Relaxed structures: Fm-3m Cu(100) on Fm-3m Rh(100)

9 cells of Cu(100) on 8 of Rh(100), with [01-1] along [001]; the film is strained by +0.2% and +0.2% in the plane and −0.3% along its normal. The learned potential PET-MAD placed the film on the substrate, for up to three pairs of terminations. DFT then relaxed up to 6 Å on each side of the interface, with the rest of the substrate held and the rest of the film rigid, and the same atoms of each slab alone.

The strained slab of Fm-3m Cu(100) alone (Cu63), relaxed in r2SCAN+rVV10:
63
Lattice="5.3662 5.3662 0 -5.3662 5.3662 0 0 0 24" pbc="T T F"
Cu 0.872 0.885 6.711
Cu -0.917 2.673 6.711
Cu 2.66 2.673 6.711
Cu -2.706 4.463 6.711
Cu 0.872 4.462 6.711
Cu 4.448 4.463 6.711
Cu -0.917 6.251 6.711
Cu 2.659 6.252 6.711
Cu 0.871 8.041 6.711
Cu 0.872 2.673 8.432
Cu -0.917 4.462 8.432
Cu 2.66 4.463 8.432
Cu -2.706 6.251 8.432
Cu 0.871 6.252 8.432
Cu 4.449 6.251 8.432
Cu -0.917 8.04 8.432
Cu 2.66 8.04 8.433
Cu 0.871 9.829 8.432
Cu 0.872 0.885 10.21
Cu -0.917 2.674 10.21
Cu 2.66 2.674 10.21
Cu -2.706 4.463 10.21
Cu 0.872 4.463 10.21
Cu 4.449 4.463 10.21
Cu -0.917 6.252 10.21
Cu 2.66 6.252 10.21
Cu 0.872 8.04 10.21
Cu 0.872 2.674 12.002
Cu -0.917 4.463 12.002
Cu 2.661 4.463 12.002
Cu -2.706 6.252 12.002
Cu 0.872 6.252 12.002
Cu 4.449 6.252 12.002
Cu -0.917 8.04 12.002
Cu 2.661 8.04 12.002
Cu 0.872 9.829 12.002
Cu 0.872 0.886 13.749
Cu -0.917 2.675 13.749
Cu 2.66 2.675 13.749
Cu -2.706 4.464 13.749
Cu 0.872 4.464 13.749
Cu 4.449 4.464 13.749
Cu -0.917 6.253 13.749
Cu 2.66 6.253 13.749
Cu 0.872 8.041 13.749
Cu 0.869 2.673 15.522
Cu -0.919 4.462 15.522
Cu 2.658 4.462 15.522
Cu -2.708 6.251 15.522
Cu 0.869 6.251 15.522
Cu 4.447 6.251 15.522
Cu -0.92 8.04 15.522
Cu 2.658 8.04 15.522
Cu 0.869 9.828 15.522
Cu 0.869 0.884 17.234
Cu -0.92 2.673 17.234
Cu 2.658 2.673 17.234
Cu -2.709 4.461 17.234
Cu 0.869 4.461 17.234
Cu 4.446 4.461 17.234
Cu -0.92 6.25 17.234
Cu 2.658 6.25 17.234
Cu 0.869 8.039 17.234
